Relaxed crystal structures

CdSbO2Cl (P21/m), relaxed in r2SCAN:
{"group": "P2_1/m", "cell": {"a": 6.164, "b": 3.975, "c": 7.629, "beta": 103.85}, "sites": [["Cd", "2e", 0.1863, 0.25, 0.4311], ["Sb", "2e", 0.1722, 0.25, 0.9084], ["O", "2e", 0.9599, 0.25, 0.084], ["O", "2e", 0.9859, 0.25, 0.6564], ["Cl", "2e", 0.5547, 0.25, 0.3276]]}

VSbO4 (Cmmm), relaxed in r2SCAN:
{"group": "Cmmm", "cell": {"a": 6.571, "b": 6.458, "c": 3.111}, "sites": [["V", "2a", 0, 0, 0], ["Sb", "2c", 0.5, 0, 0.5], ["O", "4g", 0.3034, 0, 0], ["O", "4j", 0, 0.1981, 0.5]]}

Ba2FeSbO6 (P4/mmm), relaxed in r2SCAN:
{"group": "P4/mmm", "cell": {"a": 5.759, "c": 4.039}, "sites": [["Fe", "1a", 0, 0, 0], ["Sb", "1c", 0.5, 0.5, 0], ["Ba", "2e", 0, 0.5, 0.5], ["O", "1b", 0, 0, 0.5], ["O", "1d", 0.5, 0.5, 0.5], ["O", "4j", 0.2569, 0.2569, 0]]}

Ba2FeSbO6 (P4/mmm), relaxed in HSE06:
{"group": "P4/mmm", "cell": {"a": 5.744, "c": 4.027}, "sites": [["Fe", "1a", 0, 0, 0], ["Sb", "1c", 0.5, 0.5, 0], ["Ba", "2e", 0, 0.5, 0.5], ["O", "1b", 0, 0, 0.5], ["O", "1d", 0.5, 0.5, 0.5], ["O", "4j", 0.2576, 0.2576, 0]]}

Ba2CoSbO6 (P4/mmm), relaxed in r2SCAN:
{"group": "P4/mmm", "cell": {"a": 5.785, "c": 3.974}, "sites": [["Co", "1a", 0, 0, 0], ["Sb", "1c", 0.5, 0.5, 0], ["Ba", "2e", 0, 0.5, 0.5], ["O", "1b", 0, 0, 0.5], ["O", "1d", 0.5, 0.5, 0.5], ["O", "4j", 0.2576, 0.2576, 0]]}

Sr2CoSbO6 (P4/m), relaxed in r2SCAN:
{"group": "P4/m", "cell": {"a": 5.624, "c": 3.925}, "sites": [["Co", "1a", 0, 0, 0], ["Sb", "1c", 0.5, 0.5, 0], ["Sr", "2f", 0, 0.5, 0.5], ["O", "1b", 0, 0, 0.5], ["O", "1d", 0.5, 0.5, 0.5], ["O", "4j", 0.285, 0.2261, 0]]}

Ba2CuSbO6 (P4/mmm), relaxed in r2SCAN:
{"group": "P4/mmm", "cell": {"a": 5.698, "c": 4.072}, "sites": [["Cu", "1a", 0, 0, 0], ["Sb", "1c", 0.5, 0.5, 0], ["Ba", "2e", 0, 0.5, 0.5], ["O", "1b", 0, 0, 0.5], ["O", "1d", 0.5, 0.5, 0.5], ["O", "4j", 0.2552, 0.2552, 0]]}

Na2RuSbO6 (C2/m), relaxed in r2SCAN:
{"group": "C2/m", "cell": {"a": 10.448, "b": 2.981, "c": 7.339, "beta": 89.66}, "sites": [["Ru", "2a", 0, 0, 0], ["Sb", "2c", 0, 0, 0.5], ["Na", "4i", 0.2589, 0, 0.2433], ["O", "4i", 0.9329, 0, 0.248], ["O", "4i", 0.6178, 0, 0.052], ["O", "4i", 0.6224, 0, 0.4454]]}

Na2OsSbO6 (P-1), relaxed in r2SCAN:
{"group": "P-1", "cell": {"a": 5.488, "b": 5.832, "c": 7.355, "alpha": 90.01, "beta": 90.31, "gamma": 105.44}, "sites": [["Na", "2i", 0.0104, 0.3759, 0.2516], ["Na", "2i", 0.0237, 0.8825, 0.2616], ["Os", "2i", 0.4994, 0.7284, 0.5], ["Sb", "2i", 0.4991, 0.2508, 0.9992], ["O", "2i", 0.2344, 0.4323, 0.5575], ["O", "2i", 0.2543, 0.4389, 0.9444], ["O", "2i", 0.2563, 0.9385, 0.9466], ["O", "2i", 0.2791, 0.9454, 0.5502], ["O", "2i", 0.3662, 0.7082, 0.2522], ["O", "2i", 0.3669, 0.2249, 0.2517]]}

Ba2CoSbO6 (P4mm), relaxed in r2SCAN:
{"group": "P4mm", "cell": {"a": 5.767, "c": 4.031}, "sites": [["Ba", "2c", 0.5, 0, 0], ["Co", "1a", 0, 0, 0.4637], ["Sb", "1b", 0.5, 0.5, 0.5045], ["O", "1a", 0, 0, 0.0189], ["O", "1b", 0.5, 0.5, 0.0054], ["O", "4d", 0.2572, 0.2572, 0.5079]]}

Ba2CoSbO6 (P4mm), relaxed in HSE06:
{"group": "P4mm", "cell": {"a": 5.753, "c": 4.023}, "sites": [["Ba", "2c", 0.5, 0, 0], ["Co", "1a", 0, 0, 0.4637], ["Sb", "1b", 0.5, 0.5, 0.5047], ["O", "1a", 0, 0, 0.022], ["O", "1b", 0.5, 0.5, 0.0057], ["O", "4d", 0.2578, 0.2578, 0.5086]]}

Ba2FeSbO6 (P-3m1), relaxed in r2SCAN:
{"group": "P-3m1", "cell": {"a": 5.798, "c": 14.222}, "sites": [["Fe", "1a", 0, 0, 0], ["Sb", "1b", 0, 0, 0.5], ["Sb", "2d", "1/3", "2/3", 0.8421], ["Fe", "2d", "1/3", "2/3", 0.6474], ["Ba", "2c", 0, 0, 0.248], ["Ba", "2d", "1/3", "2/3", 0.0916], ["Ba", "2d", "1/3", "2/3", 0.3959], ["O", "6i", 0.5143, 0.4857, 0.2485], ["O", "6i", 0.8324, 0.1676, 0.0814], ["O", "6i", 0.8372, 0.1628, 0.4196]]}

Ba2FeSbO6 (P3m1), relaxed in r2SCAN:
{"group": "P3m1", "cell": {"a": 5.793, "c": 14.262}, "sites": [["Sb", "1a", 0, 0, 0.002], ["Sb", "1a", 0, 0, 0.4953], ["Fe", "1c", "2/3", "1/3", 0.1606], ["Fe", "1c", "2/3", "1/3", 0.3399], ["Fe", "1b", "1/3", "2/3", 0.6419], ["Sb", "1b", "1/3", "2/3", 0.8366], ["Ba", "1a", 0, 0, 0.2495], ["Ba", "1a", 0, 0, 0.7429], ["Ba", "1b", "1/3", "2/3", 0.1065], ["Ba", "1b", "1/3", "2/3", 0.3923], ["Ba", "1c", "2/3", "1/3", 0.5921], ["Ba", "1c", "2/3", "1/3", 0.9085], ["O", "3d", 0.5139, 0.4861, 0.2475], ["O", "3d", 0.8357, 0.1643, 0.0746], ["O", "3d", 0.836, 0.164, 0.4189], ["O", "3d", 0.4869, 0.5131, 0.751], ["O", "3d", 0.162, 0.838, 0.5798], ["O", "3d", 0.1647, 0.8353, 0.9147]]}
